Relaxed structures from a DFT study of Si2Cl6 adsorbed on bare rutile TiO2(110)

They can include metastable forms and reference structures, such as a clean host or a free molecule. Learned potentials proposed many of the starting structures, and made any amorphous part.

A slab (Cl6H12O78Si2Ti36), relaxed in r2SCAN+rVV10 with the first 54 atoms held:
134
Lattice="10.9719 0 0 3.3121 10.4601 0 0 0 31" pbc="T T F"
H 0.693 0.504 5
H 3.074 2.247 5
H 5.455 3.991 5
H 7.835 5.734 5
H 10.216 7.477 5
H 12.597 9.221 5
H 6.201 1.511 5.433
O 2.484 1.582 5.391
O 4.865 3.325 5.391
H 8.581 3.255 5.433
H 10.962 4.998 5.433
O 7.245 5.068 5.391
H 2.371 6.741 5.433
O 9.626 6.812 5.391
H 4.751 8.485 5.433
O 12.007 8.555 5.391
H 7.132 10.228 5.433
O 3.415 10.299 5.391
O 6.676 0.872 6.001
O 9.057 2.615 6.001
O 11.438 4.358 6.001
O 2.846 6.102 6.001
O 5.227 7.845 6.001
O 7.608 9.588 6.001
Ti 0 0 7.27
Ti 5.486 0 7.27
O 9.032 0.152 7.27
O 4.321 1.591 7.27
Ti 2.381 1.743 7.27
Ti 7.867 1.743 7.27
O 11.413 1.895 7.27
O 6.701 3.335 7.27
Ti 4.761 3.487 7.27
Ti 10.247 3.487 7.27
O 2.821 3.639 7.27
O 9.082 5.078 7.27
Ti 1.656 5.23 7.27
Ti 7.142 5.23 7.27
O 5.202 5.382 7.27
O 11.463 6.821 7.27
Ti 4.037 6.973 7.27
Ti 9.523 6.973 7.27
O 7.583 7.125 7.27
O 2.871 8.565 7.27
Ti 6.417 8.717 7.27
Ti 11.903 8.717 7.27
O 9.963 8.869 7.27
O 5.252 10.308 7.27
O 6.676 0.872 8.538
O 9.057 2.615 8.538
O 11.438 4.358 8.538
O 2.846 6.102 8.538
O 5.227 7.845 8.538
O 7.608 9.588 8.538
O 2.397 1.728 9.313
O 4.778 3.472 9.305
O 7.164 5.219 9.305
O 9.541 6.96 9.305
O 11.927 8.707 9.305
O 3.337 10.451 9.313
Ti 1.229 0.835 10.492
Ti 3.601 2.574 10.471
Ti 5.987 4.32 10.458
O 4.813 5.922 10.549
Ti 8.372 6.065 10.468
Ti 10.755 7.811 10.458
O 9.576 9.41 10.549
Ti 13.14 9.559 10.471
O 8.643 0.694 10.554
O 4.739 1.029 10.564
O 11.023 2.437 10.559
O 7.12 2.773 10.559
O 2.432 4.18 10.554
O 9.5 4.517 10.56
O 11.882 6.26 10.559
O 7.195 7.666 10.55
O 3.292 8.004 10.564
O 5.672 9.746 10.571
Ti 6.706 0.841 10.685
Ti 9.087 2.584 10.684
Ti 11.469 4.327 10.684
Ti 2.877 6.071 10.685
Ti 5.259 7.812 10.686
Ti 7.64 9.556 10.685
O 4.783 3.483 11.835
O 7.157 5.223 11.843
O 9.537 6.967 11.843
O 11.913 8.704 11.835
O 2.399 1.741 11.855
O 3.322 10.451 11.855
O 6.694 0.856 12.529
O 9.071 2.606 12.529
O 11.452 4.35 12.529
O 2.866 6.087 12.529
O 5.251 7.817 12.53
O 7.637 9.564 12.529
Ti 4.78 3.477 13.626
Ti 7.158 5.219 13.637
Ti 9.54 6.964 13.637
Ti 11.918 8.704 13.627
Ti 2.397 1.733 13.666
Ti 3.329 10.45 13.667
O 9.061 0.093 13.936
O 4.324 1.626 13.941
O 11.457 1.847 13.941
O 2.88 3.601 13.936
O 2.849 8.58 13.941
O 5.245 10.329 13.916
Ti 7.884 1.732 14.012
O 6.695 3.366 13.961
Ti 10.261 3.481 14.007
O 9.07 5.106 13.968
Ti 1.674 5.22 14.011
O 5.253 5.332 13.969
O 11.446 6.845 13.962
Ti 4.055 6.96 14.012
O 7.63 7.072 13.973
Ti 6.437 8.703 14.009
O 10.007 8.813 13.969
Ti 8.817 10.447 14.012
O 6.693 0.86 15.079
O 9.085 2.591 15.078
O 11.463 4.333 15.078
O 2.863 6.091 15.079
O 5.237 7.846 15.079
O 7.615 9.588 15.079
Cl 2.602 1.802 16.558
Cl 14.173 10.277 16.558
Si 1.001 1.142 17.666
Cl 10.83 2.704 18.223
Cl 6.305 8.885 18.625
Si 5.206 10.38 19.434
Cl 3.062 1.135 20.567
Cl 3.691 9.627 20.558

A slab (Cl6H12O78Si2Ti36), relaxed in r2SCAN+rVV10 with the first 54 atoms held:
134
Lattice="10.9719 0 0 3.3121 10.4601 0 0 0 31" pbc="T T F"
H 0.693 0.504 5
H 3.074 2.247 5
H 5.455 3.991 5
H 7.835 5.734 5
H 10.216 7.477 5
H 12.597 9.221 5
H 6.201 1.511 5.433
O 2.484 1.582 5.391
O 4.865 3.325 5.391
H 8.581 3.255 5.433
H 10.962 4.998 5.433
O 7.245 5.068 5.391
H 2.371 6.741 5.433
O 9.626 6.812 5.391
H 4.751 8.485 5.433
O 12.007 8.555 5.391
H 7.132 10.228 5.433
O 3.415 10.299 5.391
O 6.676 0.872 6.001
O 9.057 2.615 6.001
O 11.438 4.358 6.001
O 2.846 6.102 6.001
O 5.227 7.845 6.001
O 7.608 9.588 6.001
Ti 0 0 7.27
Ti 5.486 0 7.27
O 9.032 0.152 7.27
O 4.321 1.591 7.27
Ti 2.381 1.743 7.27
Ti 7.867 1.743 7.27
O 11.413 1.895 7.27
O 6.701 3.335 7.27
Ti 4.761 3.487 7.27
Ti 10.247 3.487 7.27
O 2.821 3.639 7.27
O 9.082 5.078 7.27
Ti 1.656 5.23 7.27
Ti 7.142 5.23 7.27
O 5.202 5.382 7.27
O 11.463 6.821 7.27
Ti 4.037 6.973 7.27
Ti 9.523 6.973 7.27
O 7.583 7.125 7.27
O 2.871 8.565 7.27
Ti 6.417 8.717 7.27
Ti 11.903 8.717 7.27
O 9.963 8.869 7.27
O 5.252 10.308 7.27
O 6.676 0.872 8.538
O 9.057 2.615 8.538
O 11.438 4.358 8.538
O 2.846 6.102 8.538
O 5.227 7.845 8.538
O 7.608 9.588 8.538
O 2.4 1.73 9.305
O 4.786 3.477 9.306
O 7.165 5.22 9.313
O 9.54 6.958 9.313
O 11.92 8.701 9.306
O 3.334 10.448 9.305
O 8.644 0.692 10.548
Ti 1.231 0.833 10.468
O 11.025 2.435 10.55
Ti 3.613 2.579 10.46
O 2.433 4.179 10.549
Ti 5.998 4.324 10.473
Ti 8.373 6.064 10.486
Ti 10.747 7.803 10.473
Ti 13.131 9.549 10.46
O 4.74 1.03 10.559
O 7.121 2.773 10.565
O 9.502 4.515 10.567
O 4.815 5.923 10.555
O 11.881 6.259 10.566
O 7.194 7.666 10.556
O 3.291 8.002 10.561
O 9.575 9.408 10.554
O 5.67 9.746 10.561
Ti 6.708 0.838 10.683
Ti 9.09 2.581 10.685
Ti 11.47 4.325 10.686
Ti 2.878 6.069 10.687
Ti 5.259 7.811 10.687
Ti 7.639 9.556 10.685
O 2.395 1.736 11.843
O 4.769 3.478 11.836
O 11.925 8.712 11.837
O 3.327 10.453 11.843
O 7.157 5.223 11.857
O 9.537 6.965 11.858
O 6.697 0.853 12.525
O 9.084 2.591 12.527
O 11.461 4.335 12.53
O 2.867 6.083 12.529
O 5.245 7.832 12.531
O 7.623 9.575 12.527
Ti 2.398 1.732 13.637
Ti 4.777 3.474 13.628
Ti 11.923 8.705 13.629
Ti 3.33 10.447 13.637
Ti 7.163 5.21 13.664
Ti 9.537 6.968 13.665
O 6.683 3.347 13.921
O 5.239 5.323 13.945
O 11.463 6.853 13.938
O 10.018 8.828 13.933
O 9.083 0.099 13.966
O 4.306 1.616 13.957
Ti 7.885 1.726 14.008
O 11.46 1.841 13.973
Ti 10.267 3.474 14.011
O 2.866 3.583 13.967
O 9.073 5.102 13.952
Ti 1.675 5.216 14.014
Ti 4.054 6.961 14.014
O 7.629 7.073 13.961
O 2.864 8.593 13.959
Ti 6.434 8.704 14.012
O 5.241 10.335 13.964
Ti 8.816 10.451 14.008
O 6.693 0.86 15.077
O 9.066 2.609 15.073
O 11.45 4.352 15.08
O 2.863 6.09 15.079
O 5.249 7.827 15.08
O 7.632 9.572 15.073
Cl 6.591 4.956 16.688
Cl 10.104 7.17 16.688
Cl 9.268 3.579 18.168
Cl 7.42 8.547 18.154
Si 7.856 5.012 18.309
Si 8.835 7.118 18.306
Cl 6.726 4.752 19.976
Cl 9.958 7.384 19.976

A slab (Cl6H12O78Si2Ti36), relaxed in r2SCAN+rVV10 with the first 54 atoms held:
134
Lattice="10.9719 0 0 3.3121 10.4601 0 0 0 31" pbc="T T F"
H 0.693 0.504 5
H 3.074 2.247 5
H 5.455 3.991 5
H 7.835 5.734 5
H 10.216 7.477 5
H 12.597 9.221 5
H 6.201 1.511 5.433
O 2.484 1.582 5.391
O 4.865 3.325 5.391
H 8.581 3.255 5.433
H 10.962 4.998 5.433
O 7.245 5.068 5.391
H 2.371 6.741 5.433
O 9.626 6.812 5.391
H 4.751 8.485 5.433
O 12.007 8.555 5.391
H 7.132 10.228 5.433
O 3.415 10.299 5.391
O 6.676 0.872 6.001
O 9.057 2.615 6.001
O 11.438 4.358 6.001
O 2.846 6.102 6.001
O 5.227 7.845 6.001
O 7.608 9.588 6.001
Ti 0 0 7.27
Ti 5.486 0 7.27
O 9.032 0.152 7.27
O 4.321 1.591 7.27
Ti 2.381 1.743 7.27
Ti 7.867 1.743 7.27
O 11.413 1.895 7.27
O 6.701 3.335 7.27
Ti 4.761 3.487 7.27
Ti 10.247 3.487 7.27
O 2.821 3.639 7.27
O 9.082 5.078 7.27
Ti 1.656 5.23 7.27
Ti 7.142 5.23 7.27
O 5.202 5.382 7.27
O 11.463 6.821 7.27
Ti 4.037 6.973 7.27
Ti 9.523 6.973 7.27
O 7.583 7.125 7.27
O 2.871 8.565 7.27
Ti 6.417 8.717 7.27
Ti 11.903 8.717 7.27
O 9.963 8.869 7.27
O 5.252 10.308 7.27
O 6.676 0.872 8.538
O 9.057 2.615 8.538
O 11.438 4.358 8.538
O 2.846 6.102 8.538
O 5.227 7.845 8.538
O 7.608 9.588 8.538
O 2.402 1.73 9.306
O 4.785 3.477 9.306
O 7.166 5.221 9.313
O 9.539 6.958 9.313
O 11.92 8.7 9.305
O 3.335 10.448 9.304
O 8.644 0.692 10.545
Ti 1.232 0.833 10.468
O 11.025 2.435 10.546
Ti 3.615 2.579 10.462
O 2.434 4.18 10.547
Ti 5.999 4.325 10.471
Ti 8.374 6.064 10.491
Ti 10.746 7.801 10.473
Ti 13.131 9.547 10.457
O 4.74 1.031 10.56
O 7.121 2.773 10.561
O 9.503 4.516 10.568
O 4.814 5.924 10.554
O 11.882 6.258 10.567
O 7.193 7.666 10.56
O 3.29 8.002 10.561
O 9.574 9.41 10.552
O 5.671 9.746 10.562
Ti 6.708 0.838 10.679
Ti 9.09 2.58 10.676
Ti 11.472 4.323 10.682
Ti 2.879 6.068 10.689
Ti 5.258 7.812 10.688
Ti 7.639 9.555 10.685
O 2.395 1.738 11.845
O 4.769 3.482 11.841
O 11.925 8.714 11.834
O 3.327 10.453 11.842
O 7.152 5.217 11.857
O 9.54 6.97 11.855
O 6.697 0.857 12.523
O 9.082 2.59 12.519
O 11.47 4.329 12.527
O 2.871 6.079 12.534
O 5.238 7.831 12.532
O 7.623 9.579 12.527
Ti 2.398 1.732 13.639
Ti 4.775 3.478 13.634
Ti 11.923 8.705 13.626
Ti 3.331 10.444 13.636
Ti 7.165 5.213 13.665
Ti 9.539 6.964 13.67
O 6.679 3.347 13.939
O 9.08 5.103 13.922
O 11.465 6.854 13.93
O 7.62 7.072 13.933
O 10.023 8.834 13.931
O 9.085 0.101 13.965
O 4.307 1.619 13.959
Ti 7.881 1.724 14
O 11.461 1.841 13.974
Ti 10.267 3.466 13.992
O 2.862 3.583 13.978
Ti 1.671 5.217 14.017
O 5.244 5.323 13.971
Ti 4.055 6.959 14.02
O 2.865 8.593 13.961
Ti 6.434 8.704 14.011
O 5.242 10.336 13.963
Ti 8.813 10.452 14.007
O 6.694 0.858 15.074
O 9.067 2.612 15.058
O 11.429 4.364 15.079
O 2.857 6.091 15.085
O 5.25 7.827 15.082
O 7.632 9.569 15.073
Cl 9.591 7.316 16.53
Cl 7.317 4.877 16.706
Si 8.757 5.892 17.759
Cl 10.35 2.624 17.936
Cl 12.257 5.355 18.166
Si 10.473 4.518 18.628
Cl 7.835 6.885 19.266
Cl 10.237 4.497 20.65

A slab (Cl6H12O78Si2Ti36), relaxed in r2SCAN+rVV10 with the first 54 atoms held:
134
Lattice="10.9719 0 0 3.3121 10.4601 0 0 0 31" pbc="T T F"
H 0.693 0.504 5
H 3.074 2.247 5
H 5.455 3.991 5
H 7.835 5.734 5
H 10.216 7.477 5
H 12.597 9.221 5
H 6.201 1.511 5.433
O 2.484 1.582 5.391
O 4.865 3.325 5.391
H 8.581 3.255 5.433
H 10.962 4.998 5.433
O 7.245 5.068 5.391
H 2.371 6.741 5.433
O 9.626 6.812 5.391
H 4.751 8.485 5.433
O 12.007 8.555 5.391
H 7.132 10.228 5.433
O 3.415 10.299 5.391
O 6.676 0.872 6.001
O 9.057 2.615 6.001
O 11.438 4.358 6.001
O 2.846 6.102 6.001
O 5.227 7.845 6.001
O 7.608 9.588 6.001
Ti 0 0 7.27
Ti 5.486 0 7.27
O 9.032 0.152 7.27
O 4.321 1.591 7.27
Ti 2.381 1.743 7.27
Ti 7.867 1.743 7.27
O 11.413 1.895 7.27
O 6.701 3.335 7.27
Ti 4.761 3.487 7.27
Ti 10.247 3.487 7.27
O 2.821 3.639 7.27
O 9.082 5.078 7.27
Ti 1.656 5.23 7.27
Ti 7.142 5.23 7.27
O 5.202 5.382 7.27
O 11.463 6.821 7.27
Ti 4.037 6.973 7.27
Ti 9.523 6.973 7.27
O 7.583 7.125 7.27
O 2.871 8.565 7.27
Ti 6.417 8.717 7.27
Ti 11.903 8.717 7.27
O 9.963 8.869 7.27
O 5.252 10.308 7.27
O 6.676 0.872 8.538
O 9.057 2.615 8.538
O 11.438 4.358 8.538
O 2.846 6.102 8.538
O 5.227 7.845 8.538
O 7.608 9.588 8.538
O 2.404 1.737 9.311
O 4.772 3.473 9.3
O 7.172 5.225 9.296
O 9.545 6.962 9.311
O 11.911 8.692 9.296
O 3.337 10.451 9.292
Ti 6.003 4.361 10.417
Ti 13.09 9.545 10.407
O 8.63 0.693 10.523
Ti 1.212 0.865 10.47
O 11.02 2.435 10.544
Ti 3.608 2.602 10.502
O 7.119 2.764 10.545
O 4.817 5.939 10.54
O 7.179 7.68 10.547
O 9.568 9.427 10.544
Ti 6.706 0.845 10.562
O 4.742 1.029 10.553
O 2.436 4.185 10.553
O 9.501 4.501 10.567
Ti 8.419 6.119 10.562
O 11.898 6.254 10.569
Ti 5.249 7.831 10.598
Ti 10.687 7.772 10.576
O 3.302 8.001 10.55
O 5.672 9.744 10.551
Ti 9.07 2.605 10.673
Ti 11.466 4.335 10.666
Ti 2.869 6.086 10.678
Ti 7.624 9.572 10.687
O 7.129 5.23 11.814
O 9.536 6.968 11.842
O 11.93 8.727 11.828
O 3.321 10.441 11.824
O 2.392 1.727 11.85
O 4.781 3.478 11.851
O 6.694 0.852 12.501
O 9.064 2.571 12.52
O 11.466 4.335 12.514
O 2.889 6.101 12.531
O 5.262 7.859 12.534
O 7.618 9.585 12.546
Ti 7.159 5.23 13.6
Ti 11.915 8.694 13.618
Ti 3.317 10.442 13.608
Ti 2.383 1.735 13.669
Ti 4.786 3.47 13.662
Ti 5.614 0.05 13.806
O 9.049 5.072 13.845
O 4.296 1.586 13.925
O 11.425 1.837 13.893
O 6.716 3.37 13.895
O 2.865 3.596 13.904
O 5.243 5.332 13.949
O 11.482 6.854 13.895
O 7.603 7.095 13.914
O 2.855 8.581 13.949
Ti 6.334 8.634 13.895
O 10.008 8.844 13.926
O 9.077 0.103 13.958
Ti 7.921 1.759 14.002
Ti 10.264 3.483 13.971
Ti 1.66 5.204 13.983
Ti 4.01 6.928 14.012
O 5.243 10.322 13.953
Ti 9.538 6.943 14.084
O 6.655 0.883 15.02
O 11.44 4.35 15.048
O 9.08 2.619 15.072
O 2.852 6.071 15.079
O 5.25 7.835 15.057
O 7.68 9.606 15.215
Cl 9.524 6.776 16.302
Cl 1.942 2.001 16.509
Cl 4.965 3.321 16.548
Si 7.78 9.989 16.788
Si 3.845 1.732 17.268
Cl 9.605 9.798 17.667
Cl 6.421 8.912 17.852
Cl 3.762 1.986 19.277

A slab (Cl6H12O78Si2Ti36), relaxed in r2SCAN+rVV10 with the first 54 atoms held:
134
Lattice="10.9719 0 0 3.3121 10.4601 0 0 0 31" pbc="T T F"
H 0.693 0.504 5
H 3.074 2.247 5
H 5.455 3.991 5
H 7.835 5.734 5
H 10.216 7.477 5
H 12.597 9.221 5
H 6.201 1.511 5.433
O 2.484 1.582 5.391
O 4.865 3.325 5.391
H 8.581 3.255 5.433
H 10.962 4.998 5.433
O 7.245 5.068 5.391
H 2.371 6.741 5.433
O 9.626 6.812 5.391
H 4.751 8.485 5.433
O 12.007 8.555 5.391
H 7.132 10.228 5.433
O 3.415 10.299 5.391
O 6.676 0.872 6.001
O 9.057 2.615 6.001
O 11.438 4.358 6.001
O 2.846 6.102 6.001
O 5.227 7.845 6.001
O 7.608 9.588 6.001
Ti 0 0 7.27
Ti 5.486 0 7.27
O 9.032 0.152 7.27
O 4.321 1.591 7.27
Ti 2.381 1.743 7.27
Ti 7.867 1.743 7.27
O 11.413 1.895 7.27
O 6.701 3.335 7.27
Ti 4.761 3.487 7.27
Ti 10.247 3.487 7.27
O 2.821 3.639 7.27
O 9.082 5.078 7.27
Ti 1.656 5.23 7.27
Ti 7.142 5.23 7.27
O 5.202 5.382 7.27
O 11.463 6.821 7.27
Ti 4.037 6.973 7.27
Ti 9.523 6.973 7.27
O 7.583 7.125 7.27
O 2.871 8.565 7.27
Ti 6.417 8.717 7.27
Ti 11.903 8.717 7.27
O 9.963 8.869 7.27
O 5.252 10.308 7.27
O 6.676 0.872 8.538
O 9.057 2.615 8.538
O 11.438 4.358 8.538
O 2.846 6.102 8.538
O 5.227 7.845 8.538
O 7.608 9.588 8.538
O 2.4 1.732 9.291
O 4.788 3.48 9.298
O 7.157 5.212 9.297
O 9.543 6.962 9.285
O 11.928 8.714 9.297
O 3.325 10.446 9.298
Ti 8.326 6.057 10.415
Ti 10.759 7.87 10.415
Ti 1.177 0.859 10.487
O 11.022 2.461 10.54
Ti 3.626 2.606 10.489
O 2.423 4.203 10.534
O 9.509 4.515 10.547
O 4.805 5.94 10.531
Ti 2.844 6.092 10.55
O 11.898 6.259 10.538
O 7.177 7.67 10.525
O 3.298 7.989 10.544
O 9.565 9.413 10.534
O 5.68 9.727 10.547
O 8.632 0.706 10.555
O 4.74 1.007 10.553
O 7.131 2.763 10.566
Ti 5.898 4.295 10.609
Ti 11.454 4.34 10.62
Ti 5.255 7.832 10.551
Ti 7.621 9.581 10.621
Ti 13.186 9.632 10.61
Ti 6.707 0.852 10.662
Ti 9.056 2.612 10.662
O 0.02 0 11.832
O 2.394 1.739 11.792
O 4.771 3.475 11.832
O 7.161 5.243 11.841
O 9.536 6.968 11.823
O 11.911 8.694 11.841
O 6.694 0.835 12.527
O 9.076 2.623 12.527
O 11.45 4.379 12.518
O 2.873 6.103 12.521
O 5.236 7.816 12.522
O 7.633 9.54 12.519
Ti 2.399 1.733 13.57
Ti 7.126 5.246 13.645
Ti 4.052 6.964 13.632
Ti 9.54 6.963 13.595
Ti 11.952 8.681 13.645
O 4.303 1.574 13.83
O 11.466 1.891 13.836
O 9.045 0.082 13.903
O 6.722 3.383 13.899
O 2.833 3.595 13.87
Ti 12.535 5.12 13.911
O 5.222 5.377 13.898
O 11.463 6.816 13.908
O 7.617 7.109 13.915
O 2.885 8.548 13.893
Ti 6.543 8.805 13.913
O 5.274 10.329 13.864
Ti 0.017 0.039 14.044
Ti 5.568 0.002 13.983
Ti 7.883 1.733 13.977
Ti 4.779 3.429 14.046
Ti 10.198 3.463 13.984
O 9.059 5.114 13.958
O 10.021 8.811 13.964
O 6.691 0.882 15.066
O 9.073 2.586 15.066
O 11.453 4.338 15.062
O 2.876 6.071 15.132
O 5.227 7.859 15.132
O 7.624 9.59 15.062
Cl 0.066 0.183 16.26
Cl 4.728 3.28 16.262
Si 2.94 6.558 16.689
Si 5.155 7.383 16.692
Cl 6.621 5.943 16.912
Cl 12.435 7.989 16.898
Cl 2.493 5.128 18.047
Cl 5.614 8.818 18.04

A slab (Cl6H12O78Si2Ti36), relaxed in r2SCAN+rVV10 with the first 54 atoms held:
134
Lattice="10.9719 0 0 3.3121 10.4601 0 0 0 31" pbc="T T F"
H 0.693 0.504 5
H 3.074 2.247 5
H 5.455 3.991 5
H 7.835 5.734 5
H 10.216 7.477 5
H 12.597 9.221 5
H 6.201 1.511 5.433
O 2.484 1.582 5.391
O 4.865 3.325 5.391
H 8.581 3.255 5.433
H 10.962 4.998 5.433
O 7.245 5.068 5.391
H 2.371 6.741 5.433
O 9.626 6.812 5.391
H 4.751 8.485 5.433
O 12.007 8.555 5.391
H 7.132 10.228 5.433
O 3.415 10.299 5.391
O 6.676 0.872 6.001
O 9.057 2.615 6.001
O 11.438 4.358 6.001
O 2.846 6.102 6.001
O 5.227 7.845 6.001
O 7.608 9.588 6.001
Ti 0 0 7.27
Ti 5.486 0 7.27
O 9.032 0.152 7.27
O 4.321 1.591 7.27
Ti 2.381 1.743 7.27
Ti 7.867 1.743 7.27
O 11.413 1.895 7.27
O 6.701 3.335 7.27
Ti 4.761 3.487 7.27
Ti 10.247 3.487 7.27
O 2.821 3.639 7.27
O 9.082 5.078 7.27
Ti 1.656 5.23 7.27
Ti 7.142 5.23 7.27
O 5.202 5.382 7.27
O 11.463 6.821 7.27
Ti 4.037 6.973 7.27
Ti 9.523 6.973 7.27
O 7.583 7.125 7.27
O 2.871 8.565 7.27
Ti 6.417 8.717 7.27
Ti 11.903 8.717 7.27
O 9.963 8.869 7.27
O 5.252 10.308 7.27
O 6.676 0.872 8.538
O 9.057 2.615 8.538
O 11.438 4.358 8.538
O 2.846 6.102 8.538
O 5.227 7.845 8.538
O 7.608 9.588 8.538
O 2.409 1.732 9.301
O 4.796 3.48 9.31
O 7.155 5.213 9.317
O 9.526 6.951 9.294
O 11.927 8.706 9.288
O 3.339 10.449 9.302
Ti 3.64 2.621 10.444
Ti 10.702 7.802 10.41
O 8.648 0.699 10.531
Ti 1.242 0.863 10.475
O 11.021 2.437 10.532
O 2.434 4.19 10.531
O 4.794 5.928 10.548
O 11.887 6.256 10.541
O 3.285 7.996 10.545
O 9.572 9.414 10.537
Ti 13.12 9.566 10.457
O 4.75 1.027 10.565
Ti 9.08 2.591 10.59
O 7.132 2.759 10.57
Ti 6.031 4.373 10.594
O 9.512 4.504 10.558
Ti 8.289 6.043 10.564
Ti 2.873 6.076 10.563
O 7.185 7.677 10.559
O 5.67 9.743 10.563
Ti 6.696 0.851 10.678
Ti 11.451 4.343 10.671
Ti 5.245 7.83 10.687
Ti 7.633 9.569 10.671
O 2.388 1.735 11.846
O 9.556 6.982 11.814
O 11.916 8.718 11.827
O 3.316 10.45 11.831
O 4.761 3.479 11.858
O 7.162 5.219 11.852
O 6.716 0.84 12.533
O 9.098 2.588 12.512
O 11.472 4.331 12.524
O 2.855 6.086 12.505
O 5.22 7.826 12.531
O 7.633 9.579 12.526
Ti 9.543 6.943 13.602
Ti 11.909 8.709 13.614
Ti 3.328 10.442 13.622
Ti 2.399 1.726 13.655
Ti 4.781 3.482 13.671
Ti 1.767 5.296 13.805
O 4.313 1.613 13.917
O 11.438 1.846 13.934
O 6.673 3.334 13.921
Ti 10.163 3.395 13.857
O 2.825 3.587 13.927
O 9.131 5.099 13.856
O 5.242 5.343 13.921
O 11.467 6.831 13.907
O 7.652 7.102 13.878
O 5.223 10.306 13.905
O 9.071 0.097 13.963
Ti 7.838 1.694 13.998
Ti 4.083 6.989 14.011
O 2.858 8.586 13.955
Ti 6.448 8.703 13.988
O 10.017 8.81 13.963
Ti 8.801 10.43 14.003
Ti 7.167 5.225 14.085
O 9.068 2.622 15.027
O 2.85 6.057 15.029
O 6.676 0.856 15.082
O 5.261 7.829 15.077
O 7.613 9.575 15.072
O 11.451 4.361 15.17
Cl 7.349 5.287 16.304
Cl 2.373 1.324 16.54
Cl 4.532 3.787 16.656
Si 11.712 4.411 16.766
Si 2.678 3.218 17.329
Cl 11.707 6.325 17.459
Cl 10.308 3.364 17.798
Cl 2.82 3.054 19.345
